Relaxed structures: Fm-3m HfO2(111) on P-3m1 HfS2(0001)

7 cells of HfO2(111) on 7 of HfS2(0001), with [1-32] along [5-4-10]; the film is strained by +1.9% and +1.9% in the plane and −2.0% along its normal. The learned potential PET-MAD placed the film on the substrate, for up to three pairs of terminations. DFT then relaxed up to 6 Å on each side of the interface, with the rest of the substrate held and the rest of the film rigid, and the same atoms of each slab alone.

The interface (77 Hf, 98 O and 56 S atoms), relaxed in r2SCAN+rVV10:
231
Lattice="-1.8149 9.4306 0 -7.2596 -6.287 0 0 0 56" pbc="T T F"
S -7.261 -2.104 7.073
S -3.632 -2.104 7.073
S -5.446 1.04 7.073
S -1.817 1.04 7.073
S -7.261 4.183 7.073
S -3.631 4.183 7.073
S -1.817 7.327 7.073
Hf -5.45 -3.157 8.509
Hf -7.265 -0.014 8.509
Hf -3.635 -0.014 8.509
Hf -5.45 3.13 8.509
Hf -1.82 3.13 8.509
Hf -3.635 6.273 8.509
Hf -1.82 9.417 8.509
S -7.263 -4.199 9.943
S -5.448 -1.055 9.943
S -1.818 -1.055 9.943
S -7.263 2.088 9.943
S -3.633 2.088 9.943
S -5.448 5.232 9.943
S -1.818 5.232 9.943
S -7.26 -2.096 12.954
S -3.63 -2.096 12.954
S -5.445 1.048 12.954
S -1.815 1.048 12.954
S -7.26 4.191 12.954
S -3.63 4.191 12.954
S -1.815 7.335 12.954
Hf -5.445 -3.143 14.39
Hf -7.26 0 14.39
Hf -3.63 0 14.39
Hf 0 0 14.39
Hf -5.445 3.143 14.39
Hf -1.815 3.144 14.39
Hf -3.63 6.287 14.39
S -7.26 -4.191 15.826
S -5.445 -1.048 15.826
S -1.815 -1.048 15.826
S -7.26 2.096 15.826
S -3.63 2.096 15.826
S -5.445 5.239 15.826
S -1.815 5.239 15.826
S -7.26 -2.096 18.84
S -3.63 -2.096 18.84
S -5.445 1.048 18.84
S -1.815 1.048 18.84
S -7.26 4.191 18.84
S -3.63 4.191 18.84
S -1.815 7.335 18.84
Hf -5.445 -3.143 20.275
Hf -7.26 0 20.275
Hf -3.63 0 20.275
Hf 0 0 20.275
Hf -5.445 3.143 20.275
Hf -1.815 3.144 20.275
Hf -3.63 6.287 20.275
S -7.26 -4.191 21.711
S -5.445 -1.048 21.711
S -1.815 -1.048 21.711
S -7.26 2.096 21.711
S -3.63 2.096 21.711
S -5.445 5.239 21.711
S -1.815 5.239 21.711
S -7.266 -2.104 24.696
S -3.656 -2.093 24.697
S -5.472 1.028 24.696
S -1.834 1.031 24.698
S -7.287 4.187 24.698
S -3.65 4.185 24.685
S -1.829 7.331 24.699
Hf -5.462 -3.153 26.141
Hf -7.282 -0.011 26.141
Hf -3.651 -0.006 26.14
Hf -0.02 -0.009 26.144
Hf -5.467 3.134 26.119
Hf -1.833 3.133 26.118
Hf -3.649 6.281 26.121
S -3.663 2.092 27.547
S -7.283 -4.2 27.577
S -5.465 -1.057 27.6
S -1.834 -1.059 27.579
S -7.276 2.091 27.576
S -5.452 5.241 27.553
S -1.831 5.215 27.551
O -6.82 -2.72 30.393
O -3.453 -1.405 30.394
O -0.073 -0.046 30.38
O -6.278 0.846 30.392
O -2.897 2.208 30.403
O -5.781 4.412 30.4
O -2.433 5.806 30.401
Hf -6.038 -4.699 31.136
Hf -5.519 -1.094 31.094
Hf -2.14 0.255 31.135
Hf -8.381 1.156 31.139
Hf -5.005 2.493 31.137
Hf -1.625 3.844 31.137
Hf -4.482 6.091 31.134
O -4.746 -3.062 31.825
O -7.608 -0.778 31.827
O -4.203 0.557 31.827
O -0.837 1.896 31.832
O -7.084 2.787 31.832
O -3.705 4.143 31.838
O -3.185 7.747 31.832
O -6.036 -4.696 33.236
O -5.519 -1.096 33.205
O -2.141 0.255 33.234
O -8.377 1.155 33.239
O -5.01 2.494 33.23
O -1.623 3.84 33.229
O -4.481 6.099 33.228
Hf -4.744 -3.037 33.931
Hf -7.588 -0.796 33.932
Hf -4.225 0.547 33.932
Hf -0.852 1.897 33.942
Hf -7.075 2.797 33.944
Hf -3.705 4.144 33.94
Hf -3.185 7.737 33.943
O -6.81 -2.738 34.633
O -3.45 -1.392 34.633
O -0.075 -0.047 34.642
O -6.295 0.844 34.633
O -2.929 2.2 34.632
O -5.774 4.445 34.633
O -2.409 5.786 34.632
O -4.741 -3.041 36.109
O -7.593 -0.796 36.109
O -4.222 0.551 36.109
O -0.852 1.899 36.109
O -7.074 2.797 36.109
O -3.704 4.144 36.109
O -3.185 7.737 36.109
Hf -6.815 -2.741 36.804
Hf -3.445 -1.394 36.804
Hf -0.074 -0.047 36.804
Hf -6.297 0.851 36.804
Hf -2.926 2.198 36.804
Hf -5.778 4.444 36.804
Hf -2.408 5.791 36.804
O -6.037 -4.688 37.5
O -5.519 -1.095 37.5
O -2.148 0.252 37.5
O -8.371 1.15 37.5
O -5 2.497 37.5
O -1.63 3.845 37.5
O -4.482 6.09 37.5
O -6.815 -2.742 38.96
O -3.445 -1.395 38.96
O -0.074 -0.048 38.96
O -6.297 0.851 38.96
O -2.926 2.198 38.96
O -5.778 4.443 38.96
O -2.407 5.791 38.96
Hf -6.037 -4.688 39.655
Hf -5.519 -1.095 39.655
Hf -2.148 0.252 39.655
Hf -8.371 1.151 39.655
Hf -5 2.498 39.655
Hf -1.63 3.845 39.655
Hf -4.482 6.09 39.655
O -4.741 -3.041 40.35
O -7.593 -0.796 40.35
O -4.222 0.551 40.35
O -0.852 1.899 40.35
O -7.074 2.797 40.35
O -3.704 4.144 40.35
O -3.185 7.737 40.35
O -6.037 -4.688 41.81
O -5.519 -1.095 41.81
O -2.148 0.252 41.81
O -8.371 1.15 41.81
O -5 2.497 41.81
O -1.63 3.845 41.81
O -4.482 6.09 41.81
Hf -4.741 -3.041 42.505
Hf -7.593 -0.795 42.505
Hf -4.223 0.552 42.505
Hf -0.852 1.899 42.505
Hf -7.075 2.797 42.505
Hf -3.704 4.144 42.505
Hf -3.185 7.737 42.505
O -6.815 -2.742 43.2
O -3.445 -1.395 43.2
O -0.074 -0.047 43.2
O -6.297 0.851 43.2
O -2.926 2.198 43.2
O -5.778 4.443 43.2
O -2.407 5.791 43.2
O -4.739 -3.041 44.672
O -7.591 -0.796 44.672
O -4.221 0.551 44.672
O -0.85 1.898 44.672
O -7.073 2.797 44.672
O -3.702 4.144 44.672
O -3.184 7.736 44.672
Hf -6.816 -2.748 45.368
Hf -3.446 -1.4 45.368
Hf -0.075 -0.053 45.368
Hf -6.298 0.845 45.368
Hf -2.927 2.192 45.368
Hf -5.779 4.438 45.368
Hf -2.409 5.785 45.368
O -6.035 -4.688 46.082
O -5.517 -1.095 46.082
O -2.146 0.252 46.082
O -8.368 1.15 46.082
O -4.998 2.497 46.082
O -1.627 3.845 46.082
O -4.479 6.09 46.082
O -6.813 -2.741 47.48
O -3.442 -1.393 47.48
O -0.072 -0.046 47.48
O -6.294 0.852 47.48
O -2.924 2.199 47.48
O -5.776 4.444 47.48
O -2.405 5.792 47.48
Hf -6.033 -4.693 48.184
Hf -5.515 -1.101 48.184
Hf -2.144 0.246 48.184
Hf -8.367 1.145 48.184
Hf -4.996 2.492 48.184
Hf -1.625 3.839 48.184
Hf -4.477 6.084 48.184
O -4.74 -3.039 48.943
O -7.592 -0.793 48.943
O -4.221 0.554 48.943
O -0.85 1.901 48.943
O -7.073 2.799 48.943
O -3.702 4.147 48.943
O -3.184 7.739 48.943

The strained slab of Fm-3m HfO2(111) alone (49 Hf and 98 O atoms), relaxed in r2SCAN+rVV10:
147
Lattice="-1.8149 9.4306 0 -7.2596 -6.287 0 0 0 32" pbc="T T F"
O -6.815 -2.741 6.722
O -3.445 -1.394 6.722
O -0.074 -0.047 6.722
O -6.297 0.852 6.722
O -2.926 2.199 6.722
O -5.778 4.444 6.722
O -2.407 5.792 6.722
Hf -6.039 -4.687 7.472
Hf -5.521 -1.094 7.472
Hf -2.15 0.253 7.472
Hf -8.373 1.151 7.472
Hf -5.002 2.498 7.472
Hf -1.631 3.845 7.472
Hf -4.483 6.091 7.472
O -4.741 -3.04 8.174
O -7.593 -0.795 8.174
O -4.223 0.552 8.174
O -0.852 1.899 8.174
O -7.075 2.798 8.174
O -3.704 4.145 8.174
O -3.186 7.737 8.174
O -6.038 -4.687 9.573
O -5.52 -1.094 9.573
O -2.149 0.253 9.573
O -8.372 1.151 9.573
O -5.001 2.499 9.573
O -1.631 3.846 9.573
O -4.482 6.091 9.573
Hf -4.743 -3.04 10.282
Hf -7.595 -0.795 10.282
Hf -4.224 0.552 10.282
Hf -0.854 1.899 10.282
Hf -7.076 2.797 10.282
Hf -3.706 4.145 10.282
Hf -3.187 7.737 10.282
O -6.816 -2.741 10.979
O -3.445 -1.393 10.979
O -0.075 -0.046 10.979
O -6.297 0.852 10.979
O -2.927 2.199 10.979
O -5.779 4.445 10.979
O -2.408 5.792 10.979
O -4.742 -3.04 12.454
O -7.594 -0.794 12.454
O -4.224 0.553 12.454
O -0.853 1.9 12.454
O -7.075 2.798 12.454
O -3.705 4.146 12.454
O -3.186 7.738 12.454
Hf -6.816 -2.74 13.149
Hf -3.446 -1.393 13.149
Hf -0.075 -0.045 13.149
Hf -6.298 0.853 13.149
Hf -2.927 2.2 13.149
Hf -5.779 4.445 13.149
Hf -2.409 5.793 13.149
O -6.038 -4.686 13.845
O -5.52 -1.094 13.845
O -2.149 0.254 13.845
O -8.372 1.152 13.845
O -5.001 2.499 13.845
O -1.631 3.846 13.845
O -4.483 6.092 13.845
O -6.816 -2.74 15.305
O -3.446 -1.393 15.305
O -0.075 -0.046 15.305
O -6.298 0.852 15.305
O -2.927 2.2 15.305
O -5.779 4.445 15.305
O -2.409 5.792 15.305
Hf -6.038 -4.686 16
Hf -5.52 -1.093 16
Hf -2.15 0.254 16
Hf -8.372 1.152 16
Hf -5.002 2.499 16
Hf -1.631 3.847 16
Hf -4.483 6.092 16
O -4.742 -3.04 16.695
O -7.594 -0.794 16.695
O -4.223 0.553 16.695
O -0.853 1.9 16.695
O -7.075 2.798 16.695
O -3.705 4.146 16.695
O -3.186 7.738 16.695
O -6.038 -4.686 18.155
O -5.52 -1.094 18.155
O -2.149 0.254 18.155
O -8.372 1.152 18.155
O -5.001 2.499 18.155
O -1.631 3.846 18.155
O -4.483 6.092 18.155
Hf -4.742 -3.039 18.85
Hf -7.594 -0.794 18.85
Hf -4.224 0.553 18.85
Hf -0.853 1.901 18.85
Hf -7.076 2.799 18.85
Hf -3.705 4.146 18.85
Hf -3.187 7.739 18.85
O -6.816 -2.74 19.545
O -3.446 -1.393 19.545
O -0.075 -0.046 19.545
O -6.298 0.852 19.545
O -2.927 2.2 19.545
O -5.779 4.445 19.545
O -2.409 5.792 19.545
O -4.74 -3.04 21.017
O -7.592 -0.794 21.017
O -4.222 0.553 21.017
O -0.851 1.9 21.017
O -7.074 2.798 21.017
O -3.703 4.145 21.017
O -3.185 7.738 21.017
Hf -6.818 -2.746 21.713
Hf -3.447 -1.399 21.713
Hf -0.076 -0.052 21.713
Hf -6.299 0.847 21.713
Hf -2.928 2.194 21.713
Hf -5.78 4.439 21.713
Hf -2.41 5.786 21.713
O -6.036 -4.686 22.427
O -5.518 -1.094 22.427
O -2.147 0.254 22.427
O -8.37 1.152 22.427
O -4.999 2.499 22.427
O -1.629 3.846 22.427
O -4.481 6.091 22.427
O -6.814 -2.739 23.825
O -3.443 -1.392 23.825
O -0.073 -0.045 23.825
O -6.295 0.853 23.825
O -2.925 2.201 23.825
O -5.777 4.446 23.825
O -2.406 5.793 23.825
Hf -6.034 -4.692 24.529
Hf -5.516 -1.099 24.529
Hf -2.145 0.248 24.529
Hf -8.368 1.146 24.529
Hf -4.997 2.493 24.529
Hf -1.627 3.841 24.529
Hf -4.479 6.086 24.529
O -4.741 -3.037 25.288
O -7.593 -0.792 25.288
O -4.222 0.556 25.288
O -0.852 1.903 25.288
O -7.074 2.801 25.288
O -3.704 4.148 25.288
O -3.185 7.741 25.288
